Relaxed structures: F-43m GaP(110) on Pnma SrH2(100)

4 cells of GaP(110) on 3 of SrH2(100), with [1-10] along [010]; the film is strained by +0.6% and −0.3% in the plane and +0.0% along its normal. The learned potential PET-MAD placed the film on the substrate, for up to three pairs of terminations. DFT then relaxed up to 6 Å on each side of the interface, with the rest of the substrate held and the rest of the film rigid, and the same atoms of each slab alone.

The interface (40 Ga, 72 H, 40 P and 36 Sr atoms), relaxed in r2SCAN+rVV10:
188
Lattice="3.8313 0 0 0 21.8595 0 0 0 50.4" pbc="T T F"
H 2.877 4.979 6.728
H 2.877 12.266 6.728
H 2.877 19.552 6.728
H 2.879 0.625 7.002
H 2.879 7.912 7.002
H 2.879 15.198 7.002
Sr 0.965 6.364 7.597
Sr 0.965 13.65 7.597
Sr 0.965 20.937 7.597
Sr 2.877 2.851 7.949
Sr 2.877 10.138 7.949
Sr 2.877 17.424 7.949
H 0.959 4.082 8.54
H 0.959 11.369 8.54
H 0.959 18.655 8.54
H 0.962 1.266 9.185
H 0.962 8.553 9.185
H 0.962 15.839 9.185
H 2.877 5.961 9.569
H 2.877 13.247 9.569
H 2.877 20.534 9.569
H 2.876 3.109 10.354
H 2.876 10.395 10.354
H 2.876 17.682 10.354
Sr 0.961 4.469 10.924
Sr 0.961 11.755 10.924
Sr 0.961 19.042 10.924
Sr 2.876 0.79 11.016
Sr 2.876 8.076 11.016
Sr 2.876 15.363 11.016
H 0.96 6.769 11.662
H 0.96 14.055 11.662
H 0.96 21.342 11.662
H 0.958 2.345 12.388
H 0.958 9.632 12.388
H 0.958 16.918 12.388
H 2.874 4.941 12.726
H 2.874 12.228 12.726
H 2.874 19.514 12.726
H 2.874 0.518 13.478
H 2.874 7.804 13.478
H 2.874 15.091 13.478
Sr 0.958 6.466 14.07
Sr 0.958 13.753 14.07
Sr 0.958 21.04 14.07
Sr 2.874 2.823 14.203
Sr 2.874 10.11 14.203
Sr 2.874 17.396 14.203
H 0.958 4.161 14.796
H 0.958 11.448 14.796
H 0.958 18.734 14.796
H 0.958 1.298 15.548
H 0.958 8.585 15.548
H 0.958 15.871 15.548
H 2.874 5.988 15.885
H 2.874 13.275 15.885
H 2.874 20.561 15.885
H 2.874 3.125 16.637
H 2.874 10.412 16.637
H 2.874 17.698 16.637
Sr 0.958 4.463 17.23
Sr 0.958 11.75 17.23
Sr 0.958 19.036 17.23
Sr 2.874 0.82 17.363
Sr 2.874 8.107 17.363
Sr 2.874 15.393 17.363
H 0.958 6.769 17.955
H 0.958 14.055 17.955
H 0.958 21.341 17.955
H 0.958 2.345 18.707
H 0.958 9.632 18.707
H 0.958 16.918 18.707
H 2.874 4.941 19.045
H 2.874 12.228 19.045
H 2.874 19.514 19.045
H 2.873 0.536 19.792
H 2.873 7.808 19.831
H 2.872 15.071 19.917
Sr 0.957 6.418 20.419
Sr 0.956 13.657 20.391
Sr 2.873 17.478 20.446
Sr 0.957 21.124 20.415
Sr 2.873 2.866 20.463
Sr 2.872 10.077 20.505
H 0.957 4.134 20.986
H 0.957 18.702 20.992
H 0.957 11.425 21.198
H 0.957 1.519 21.741
H 0.957 8.769 21.828
H 2.873 5.704 21.978
H 0.956 15.627 22.01
H 2.872 20.337 22.026
H 2.872 13.106 22.386
H 2.873 3.084 22.92
H 2.873 10.22 22.907
H 2.872 17.655 22.914
H 0.957 6.643 23.072
H 0.957 21.476 23.23
Sr 0.957 19.235 23.331
Sr 0.957 4.383 23.366
Sr 2.873 7.8 23.464
Sr 2.871 15.302 23.487
Sr 2.873 0.821 23.587
Sr 0.957 11.353 23.654
H 0.958 13.624 24.756
H 0.957 2.179 24.898
H 0.958 7.715 25.013
H 0.958 18.149 25.358
P 2.873 4.506 26.007
P 2.873 10.072 26.044
P 2.873 20.682 26.046
Ga 0.957 3.104 26.303
Ga 0.958 8.68 26.318
P 2.874 15.553 26.316
Ga 0.958 14.213 26.389
Ga 0.957 19.342 26.458
Ga 2.871 0.222 27.985
Ga 2.871 5.769 28.018
P 0.956 1.619 28.097
P 0.956 7.17 28.116
Ga 2.872 11.242 28.091
P 0.956 12.608 28.103
Ga 2.873 16.739 28.298
P 0.957 18.061 28.358
Ga 0.955 3.02 30.03
P 2.87 4.42 30.002
P 2.87 9.883 30.037
P 2.873 20.851 30.038
Ga 0.955 8.503 30.058
Ga 0.957 13.942 30.06
P 2.873 15.29 30.118
Ga 0.957 19.507 30.151
Ga 2.873 0.306 31.984
P 0.958 1.674 31.985
Ga 2.873 5.77 31.984
P 0.958 7.139 31.985
Ga 2.873 11.235 31.984
P 0.958 12.604 31.985
Ga 2.873 16.7 31.984
P 0.958 18.068 31.985
Ga 0.957 3.038 33.906
P 2.874 4.406 33.906
Ga 0.957 8.503 33.906
P 2.874 9.871 33.906
Ga 0.957 13.968 33.906
P 2.874 15.336 33.906
Ga 0.957 19.433 33.906
P 2.874 20.801 33.906
Ga 2.873 0.306 35.827
P 0.958 1.674 35.827
Ga 2.873 5.77 35.827
P 0.958 7.139 35.827
Ga 2.873 11.235 35.827
P 0.958 12.604 35.827
Ga 2.873 16.7 35.827
P 0.958 18.068 35.827
Ga 0.957 3.038 37.747
P 2.874 4.406 37.748
Ga 0.957 8.503 37.747
P 2.874 9.871 37.748
Ga 0.957 13.968 37.747
P 2.874 15.336 37.748
Ga 0.957 19.433 37.747
P 2.874 20.801 37.748
Ga 2.877 0.322 39.643
Ga 2.877 5.787 39.643
Ga 2.877 11.252 39.643
Ga 2.877 16.717 39.643
P 0.961 1.698 39.682
P 0.961 7.163 39.682
P 0.961 12.628 39.682
P 0.961 18.093 39.682
P 2.879 4.407 41.571
P 2.879 9.872 41.571
P 2.879 15.337 41.571
P 2.879 20.802 41.571
Ga 0.964 3.042 41.656
Ga 0.964 8.507 41.656
Ga 0.964 13.972 41.656
Ga 0.964 19.436 41.656
Ga 2.874 0.691 43.099
Ga 2.874 6.156 43.099
Ga 2.874 11.621 43.099
Ga 2.874 17.085 43.099
P 0.96 1.831 43.7
P 0.96 7.296 43.7
P 0.96 12.761 43.7
P 0.96 18.226 43.7

The strained slab of F-43m GaP(110) alone (40 Ga and 40 P atoms), relaxed in r2SCAN+rVV10:
80
Lattice="3.8313 0 0 0 21.8595 0 0 0 30.72" pbc="T T F"
P 2.872 4.556 6.527
P 2.87 10.022 6.526
P 2.87 15.486 6.527
P 2.868 20.952 6.526
Ga 0.955 3.416 7.131
Ga 0.953 8.882 7.128
Ga 0.953 14.345 7.129
Ga 0.952 19.813 7.128
Ga 2.876 0.301 8.572
Ga 2.876 5.767 8.572
Ga 2.874 11.233 8.572
Ga 2.874 16.697 8.572
P 0.959 1.668 8.659
P 0.958 7.132 8.655
P 0.958 12.598 8.658
P 0.958 18.063 8.656
P 2.87 4.423 10.545
P 2.87 9.887 10.545
P 2.869 15.352 10.546
P 2.871 20.817 10.546
Ga 0.955 3.048 10.585
Ga 0.955 8.512 10.583
Ga 0.954 13.977 10.585
Ga 0.956 19.442 10.584
Ga 2.867 0.298 12.479
P 0.952 1.667 12.479
Ga 2.867 5.763 12.479
P 0.952 7.131 12.479
Ga 2.867 11.228 12.479
P 0.952 12.596 12.479
Ga 2.867 16.693 12.479
P 0.952 18.061 12.479
Ga 0.951 3.031 14.4
P 2.868 4.399 14.4
Ga 0.951 8.496 14.4
P 2.868 9.864 14.4
Ga 0.951 13.961 14.4
P 2.868 15.329 14.4
Ga 0.951 19.425 14.4
P 2.868 20.794 14.4
Ga 2.867 0.298 16.321
P 0.952 1.667 16.322
Ga 2.867 5.763 16.321
P 0.952 7.131 16.322
Ga 2.867 11.228 16.321
P 0.952 12.596 16.322
Ga 2.867 16.693 16.321
P 0.952 18.061 16.322
Ga 0.951 3.031 18.242
P 2.868 4.399 18.243
Ga 0.951 8.496 18.242
P 2.868 9.864 18.243
Ga 0.951 13.961 18.242
P 2.868 15.329 18.243
Ga 0.951 19.425 18.242
P 2.868 20.794 18.243
Ga 2.871 0.315 20.138
Ga 2.871 5.78 20.138
Ga 2.871 11.245 20.138
Ga 2.871 16.71 20.138
P 0.955 1.691 20.177
P 0.955 7.156 20.177
P 0.955 12.621 20.177
P 0.955 18.086 20.177
P 2.873 4.4 22.066
P 2.873 9.865 22.066
P 2.873 15.33 22.066
P 2.873 20.795 22.066
Ga 0.958 3.035 22.151
Ga 0.958 8.5 22.151
Ga 0.958 13.964 22.151
Ga 0.958 19.429 22.151
Ga 2.868 0.684 23.594
Ga 2.868 6.149 23.594
Ga 2.868 11.613 23.594
Ga 2.868 17.078 23.594
P 0.954 1.824 24.194
P 0.954 7.289 24.194
P 0.954 12.754 24.194
P 0.954 18.218 24.194
